Relaxed crystal structures

Pr4Re6O19 (I23), relaxed in r2SCAN:
{"group": "I23", "cell": {"a": 8.995}, "sites": [["Pr", "8c", 0.158, 0.158, 0.158], ["Re", "12e", 0.1331, 0.5, 0], ["O", "2a", 0, 0, 0], ["O", "12d", 0.3211, 0, 0], ["O", "24f", 0.0238, 0.2832, 0.6595]]}

Bi5Ru2O12 (C2/m), relaxed in r2SCAN:
{"group": "C2/m", "cell": {"a": 12.802, "b": 5.942, "c": 7.563, "beta": 107.73}, "sites": [["Bi", "2a", 0, 0, 0], ["Bi", "4i", 0.3051, 0, 0.1465], ["Bi", "4i", 0.3064, 0, 0.6699], ["Ru", "4h", 0, 0.236, 0.5], ["O", "4i", -0.0024, 0, 0.6851], ["O", "4i", 0.4988, 0, 0.669], ["O", "8j", 0.1542, 0.2508, 0.0812], ["O", "8j", 0.1595, 0.2524, 0.5883]]}

Mn8Ge (Fmmm), relaxed in r2SCAN:
{"group": "Fmmm", "cell": {"a": 4.218, "b": 9.917, "c": 12.782}, "sites": [["Mn", "8h", 0, 0.3348, 0], ["Mn", "8i", 0, 0, 0.3312], ["Mn", "16m", 0, 0.1683, 0.168], ["Ge", "4a", 0, 0, 0]]}

Mn8Ge (I4/mmm), relaxed in PBEsol:
{"group": "I4/mmm", "cell": {"a": 7.55, "c": 3.466}, "sites": [["Mn", "8h", 0.3267, 0.3267, 0], ["Mn", "8i", 0.3399, 0, 0], ["Ge", "2a", 0, 0, 0]]}

FeIr7 (Fm-3m), relaxed in r2SCAN:
{"group": "Fm-3m", "cell": {"a": 7.658}, "sites": [["Fe", "4a", 0, 0, 0], ["Ir", "4b", 0.5, 0.5, 0.5], ["Ir", "24d", 0, 0.25, 0.25]]}

Fe2Co3Ga (P-3m1), relaxed in r2SCAN:
{"group": "P-3m1", "cell": {"a": 4.002, "c": 4.936}, "sites": [["Ga", "1a", 0, 0, 0], ["Co", "1b", 0, 0, 0.5], ["Fe", "2d", "1/3", "2/3", 0.3279], ["Co", "2d", "1/3", "2/3", 0.8228]]}

Fe2Co3Ga (P-3m1), relaxed in PBEsol:
{"group": "P-3m1", "cell": {"a": 3.975, "c": 9.766}, "sites": [["Fe", "1a", 0, 0, 0], ["Fe", "1b", 0, 0, 0.5], ["Fe", "2d", "1/3", "2/3", 0.1665], ["Co", "2c", 0, 0, 0.2462], ["Co", "2d", "1/3", "2/3", 0.4168], ["Co", "2d", "1/3", "2/3", 0.9202], ["Ga", "2d", "1/3", "2/3", 0.667]]}
